Relaxed structures from a DFT study of a 3-layer stack of MoSe2 in AbA BcB AbA stacking; sites lettered from the bottom, anions in capitals

They can include metastable forms, forms that only their symmetry keeps from distorting, and reference structures, such as a clean host or a free molecule. Many lattices were held, and may come from another functional.

A free-standing sheet (3 Mo and 6 Se atoms), relaxed in r2SCAN+rVV10:
9
Lattice="2.8598 -1.6511 0 2.8598 1.6511 0 0 0 31" pbc="T T F"
Se 0 0 7.269
Mo 1.907 0 8.929
Se 0 0 10.591
Se 1.907 0 13.839
Mo 3.813 0 15.5
Se 1.907 0 17.161
Se 0 0 20.409
Mo 1.907 0 22.071
Se 0 0 23.731

A free-standing sheet (3 Mo and 6 Se atoms), relaxed in rev-vdW-DF2:
9
Lattice="2.8525 -1.6469 0 2.8525 1.6469 0 0 0 31" pbc="T T F"
Se 0 0 7.305
Mo 1.902 0 8.983
Se 0 0 10.664
Se 1.902 0 13.82
Mo 3.803 0 15.5
Se 1.902 0 17.18
Se 0 0 20.336
Mo 1.902 0 22.017
Se 0 0 23.695

A free-standing sheet (3 Mo and 6 Se atoms), relaxed in LDA:
9
Lattice="2.8095 -1.6221 0 2.8095 1.6221 0 0 0 31" pbc="T T F"
Se 0 0 7.47
Mo 1.873 0 9.131
Se 0 0 10.796
Se 1.873 0 13.836
Mo 3.746 0 15.5
Se 1.873 0 17.164
Se 0 0 20.204
Mo 1.873 0 21.869
Se 0 0 23.53
